Relaxed point defects in CsBZr6Cl14 (Cmce)

Each is one defect in a periodic cell, named by the atoms that it adds and removes. Nearby atoms may have rearranged, and its site needn't be the most stable one. Unless it was free, the lattice is the bulk crystal's, which may come from another functional.

One Cl vacancy (B4Cl55Cs4Zr24, net moment 0.9 μB), relaxed in r2SCAN+rVV10:
87
Lattice="0 -12.6525 0 14.1521 -12.6525 0 -7.076 6.3263 11.6928" pbc="T T T"
Cl 12.354 -22.093 0.033
Cl 8.845 -15.769 0.049
B 7.08 -12.654 0.007
Cl 10.649 -12.655 0.002
Cl 3.504 -12.647 0.012
Cl 1.74 -9.449 0.046
Cl 3.553 -6.37 0.032
Cl 5.305 -15.768 0.057
Zr 12.471 -19.887 1.328
Zr 7.09 -10.788 1.295
Zr 1.536 -7.236 1.261
Zr -0.017 -4.465 1.273
Zr 5.423 -13.574 1.354
Zr 8.733 -13.578 1.353
Cl 0.001 -2.084 2.839
Cl 10.614 -20.944 2.923
Cl 8.858 -17.893 2.921
Cl 12.371 -17.893 2.925
Cl 3.538 -14.625 2.923
Cl 10.614 -14.63 2.923
Cl 1.773 -11.562 2.912
Cl 5.303 -11.562 2.934
Cl 8.854 -11.579 2.934
Cl 12.374 -11.579 2.913
Cl 7.07 -8.402 2.852
Cl 1.776 -5.312 2.909
Cl 5.3 -5.312 2.938
Cl 7.075 -14.736 3.008
Cl 0.006 -8.402 2.994
Zr 8.757 -19.887 4.519
Zr 1.653 -13.574 4.492
Zr -1.657 -0.926 4.494
Zr 7.093 -17.117 4.573
Zr -0.014 -10.788 4.551
Zr 5.54 -7.236 4.585
Cs 7.082 -12.66 5.849
Cl 10.579 -12.655 5.844
Cl 3.572 -12.647 5.835
Cl 5.336 -9.449 5.8
Cl 8.874 -9.44 5.813
Cl 3.523 -6.37 5.815
Cl -1.769 -3.117 5.797
Cl 1.771 -3.115 5.79
B -0.004 -0.002 5.839
B 7.136 -18.957 5.896
Cl 5.307 -15.874 5.895
Cl 8.852 -15.851 5.904
Cl -1.767 -9.535 5.894
Cl 1.779 -9.529 5.855
Cl -3.472 -6.312 5.865
Cs -0.005 -6.312 5.858
Zr 0.002 -1.868 7.127
Zr 8.758 -18.042 7.218
Zr 1.652 -11.726 7.18
Zr 7.112 -8.188 7.162
Zr 5.436 -5.417 7.206
Zr -1.655 0.92 7.19
Cl 5.273 -13.721 8.74
Cl 3.523 -10.656 8.746
Cl 7.076 -10.57 8.677
Cl -0.001 -4.241 8.702
Cl 1.773 -13.724 8.76
Cl 8.836 -13.743 8.75
Cl 0.001 -10.567 8.837
Cl -5.273 -7.394 8.799
Cl -1.773 -7.397 8.779
Cl 1.766 -7.405 8.768
Cl 5.316 -7.416 8.789
Cl 3.533 -4.37 8.756
Cl -3.523 -4.33 8.793
Cl -1.766 -1.079 8.771
Cl -3.533 1.956 8.783
Cl 7.076 -16.897 8.863
Zr 5.395 -11.715 10.321
Zr 1.655 -5.406 10.349
Zr -5.436 0.909 10.334
Zr 7.04 -14.514 10.377
Zr -0.002 -8.194 10.413
Zr -1.652 -5.4 10.359
B 7.016 -12.631 11.643
Cl 5.3 -9.524 11.636
Cl 1.767 -3.208 11.645
Cl -5.307 3.105 11.644
Cs 0.005 -12.639 11.681
Cl 3.472 -12.639 11.674
Cs 7.07 -6.334 11.691
Cl -1.779 -3.203 11.684
